Relaxed structures from a DFT study of the aqueous cleavage of the Sn-O bond of Sn(OH)3-OSn(OH)3 (a cluster model of SnO2) by NH2OH (by its O); 3 further explicit waters

They can include metastable forms and fragments. Learned potentials proposed many of the starting structures.

The reactants' complex (15 H, 1 N, 11 O and 2 Sn atoms, singlet), relaxed in B3LYP-D4 in a continuum of water:
29
pbc="F F F"
O 0.009 0.229 -4.33
Sn -0.289 -0.688 -2.536
O -1.603 0.723 -1.964
O 1.607 -0.485 -1.854
O -0.713 -1.51 -0.618
Sn -0.514 -0.775 1.399
O -2.358 -1.44 1.943
O -0.024 0.201 3.162
O -1.076 1.067 0.716
O 0.839 2.584 2.87
N 0.715 2.818 1.494
O 1.56 -0.173 0.718
O 0.406 -2.521 1.891
O -0.817 -2.496 -3.221
H 0.634 -0.268 -4.881
H -1.617 1.465 -2.59
H 2.138 0.098 -2.421
H -3.022 -0.745 1.814
H 0.565 -0.34 3.712
H -1.314 1.057 -0.242
H 1.616 2.658 1.022
H -0.042 2.154 1.068
H -0.639 -2.479 -0.62
H 0.521 1.611 3.016
H 0.443 3.8 1.357
H -0.18 -3.058 2.447
H 1.673 -0.268 -0.285
H 2.26 -0.708 1.126
H -0.776 -2.513 -4.191

The products' complex (15 H, 1 N, 11 O and 2 Sn atoms, singlet), relaxed in B3LYP-D4 in a continuum of water:
29
pbc="F F F"
O 0.78 1.914 -1.197
Sn 0.73 1.979 0.82
O -0.546 3.545 0.814
O 2.014 0.143 0.766
O -0.593 0.932 1.902
Sn -0.845 -1.742 -0.874
O -2.096 -0.491 0.072
O 1.145 -1.436 -1.123
O -0.34 -2.872 0.759
O -1.166 -0.501 -2.61
N -1.503 0.819 -2.296
O 0.865 -1.382 2.623
O -1.663 -3.276 -1.858
O 2.226 2.899 1.768
H 1.486 1.34 -1.539
H -0.239 4.243 0.214
H 1.815 -0.422 1.563
H -1.62 0.011 0.78
H 1.301 -0.995 -1.974
H -1.128 -3.276 1.154
H -1.911 1.269 -3.126
H -2.186 0.824 -1.518
H -2.059 -2.979 -2.693
H 0.427 -2.021 1.99
H -0.651 1.352 -1.968
H 1.187 -1.899 3.376
H 1.741 -0.456 -0.005
H -0.171 0.16 2.335
H 3 2.317 1.846

An intermediate (15 H, 1 N, 11 O and 2 Sn atoms, singlet), relaxed in B3LYP-D4 in a continuum of water:
29
pbc="F F F"
O -2.572 2.285 1.043
Sn -0.62 2.235 0.594
O -0.27 4.243 0.58
O -0.128 1.942 -1.342
O -0.856 0.122 0.639
Sn 0.22 -1.604 -0.058
O 0.173 -2.227 1.895
O 0.477 -0.488 -1.921
O 1.21 -3.167 -0.891
O 1.996 -0.533 0.398
N 2.155 -0.292 1.767
O -1.457 -1.678 -3.354
O -1.528 -2.405 -0.751
O 0.719 1.992 2.079
H -2.854 3.202 1.197
H -0.789 4.684 -0.112
H 0.33 2.709 -1.723
H 0.425 -3.162 1.955
H 0.269 0.496 -1.788
H 2.168 -3.048 -0.803
H 3.157 -0.287 1.997
H 1.675 -1.044 2.306
H -1.516 -0.138 1.301
H -0.158 -0.836 -2.606
H 1.713 0.638 2.01
H -2.294 -1.979 -0.335
H -1.628 -2.081 -2.461
H -1.166 -2.412 -3.917
H 1.151 2.834 2.3

An intermediate (15 H, 1 N, 11 O and 2 Sn atoms, singlet), relaxed in B3LYP-D4 in a continuum of water:
29
pbc="F F F"
O 1.358 -3.282 -1.361
Sn 1.41 -1.28 -1.283
O 2.403 -0.241 0.103
O 3.02 -1.15 -2.516
O -0.306 -1.348 0.03
Sn -1.126 -0.233 1.657
O -1.855 1.257 2.838
O 0.81 -0.022 2.235
O -1.494 -1.883 2.769
O -0.662 1.645 0.114
N -1.348 1.465 -1.097
O 1.723 2.281 -0.437
O -2.794 -0.172 0.466
O 0.164 -0.241 -2.503
H 0.678 -3.641 -0.768
H 1.876 -0.191 0.948
H 2.898 -1.691 -3.311
H -1.404 1.257 3.697
H 0.945 0.816 2.706
H -2.41 -2.179 2.649
H -1.592 2.378 -1.505
H -2.206 0.927 -0.819
H -0.997 -1.911 -0.356
H 2.157 1.403 -0.245
H -0.762 0.866 -1.765
H -3.529 0.242 0.946
H 0.318 1.931 -0.103
H 2.093 2.912 0.199
H 0.635 0.083 -3.288

An intermediate (15 H, 1 N, 11 O and 2 Sn atoms, singlet), relaxed in B3LYP-D4 in a continuum of water:
29
pbc="F F F"
O 2.278 1.225 -0.31
Sn 0.858 2.257 0.594
O -0.195 3.618 -0.413
O 0.015 1.598 2.3
O -0.627 0.674 -0.249
Sn -0.153 -1.954 -0.434
O 1.608 -1.242 -1.148
O -1.922 -2.018 0.576
O 0.159 -3.944 -0.368
O 0.722 -1.513 1.445
N -0.168 -1.118 2.446
O -1.105 0.879 -2.766
O -1.002 -1.719 -2.288
O 2.032 3.701 1.38
H 1.983 0.326 -0.623
H -0.902 3.222 -0.946
H 0.377 2.078 3.064
H 1.618 -1.286 -2.118
H -2.586 -1.43 0.183
H 0.983 -4.18 -0.822
H 0.083 -1.578 3.331
H -0.125 -0.067 2.55
H -1.483 0.747 0.21
H -0.327 1.171 -3.266
H -1.134 -1.394 2.168
H -1.885 -2.121 -2.317
H -1.078 -0.121 -2.778
H -0.823 0.868 -1.235
H 2.8 3.32 1.834

A reactant or product on its own (5 H, 1 N, 4 O and 1 Sn atoms, singlet), relaxed in B3LYP-D4 in a continuum of water:
11
pbc="F F F"
N -1.634 -0.181 -1.203
O -0.2 -0.358 -1.324
Sn 0.628 0.067 0.452
O -0.235 -0.932 1.927
O 2.552 -0.392 0.404
O 0.472 1.986 0.916
H -2.029 -1.081 -1.495
H -1.874 0.487 -1.943
H -1.203 -0.833 1.905
H 2.694 -1.32 0.149
H 0.827 2.557 0.212
